Relaxed surfaces of TiW7 (Im-3m)

Miller indices refer to the conventional cell with roughly a = 6.3 Å. A slab's termination, or an adsorbate's site, needn't be the most stable one. Unless it was free, the lattice is the bulk crystal's, which may come from another functional.

A (110) slab with OH added as an adsorbate (HOTi2W14), relaxed in RPBE with the first 8 atoms held:
18
Lattice="5.5285 0 0 -1.8428 5.2124 0 0 0 21.511" pbc="T T F"
W 0.914 1.293 6.18
W 3.673 1.312 6.206
W 0.013 3.9 6.206
W 2.771 3.919 6.18
W 0 0 8.377
W 2.764 0 8.377
W -0.921 2.606 8.377
Ti 1.843 2.606 8.377
W 2.776 3.905 10.632
W 0.928 1.309 10.661
W 3.703 1.294 10.655
W -0.012 3.91 10.66
W 1.904 2.601 12.846
W 4.548 2.603 12.836
W 0.971 5.162 12.776
Ti 3.682 5.174 12.968
O 0.389 1.644 14.251
H 0.369 1.836 15.201

A (110) slab with OH added as an adsorbate (HOTi2W14), relaxed in RPBE with the first 8 atoms held:
18
Lattice="5.5285 0 0 -1.8428 5.2124 0 0 0 21.511" pbc="T T F"
W 0.914 1.293 6.18
W 3.673 1.312 6.206
W 0.013 3.9 6.206
W 2.771 3.919 6.18
W 0 0 8.377
W 2.764 0 8.377
W -0.921 2.606 8.377
Ti 1.843 2.606 8.377
W 0.934 1.301 10.649
W 3.712 1.287 10.648
W -0.019 3.936 10.665
W 2.755 3.911 10.652
W 1.862 2.53 12.757
W -0.904 2.633 12.775
W 2.788 0.054 12.898
Ti 0.005 0.021 13.025
O 2.279 5.016 14.534
H 2.246 4.224 15.1

A (110) slab with OH added as an adsorbate (HOTi2W14), relaxed in RPBE with the first 8 atoms held:
18
Lattice="5.5285 0 0 -1.8428 5.2124 0 0 0 21.511" pbc="T T F"
W 0.914 1.293 6.18
W 3.673 1.312 6.206
W 0.013 3.9 6.206
W 2.771 3.919 6.18
W 0 0 8.377
W 2.764 0 8.377
W -0.921 2.606 8.377
Ti 1.843 2.606 8.377
W 3.704 1.294 10.638
W -0.017 3.924 10.646
W 0.947 1.29 10.651
W 2.738 3.924 10.651
W 1.843 2.592 12.761
W 4.606 2.606 12.762
Ti 3.681 5.21 12.912
W 0.919 5.208 13.063
O 1.066 5.211 15.01
H 0.831 4.392 15.476
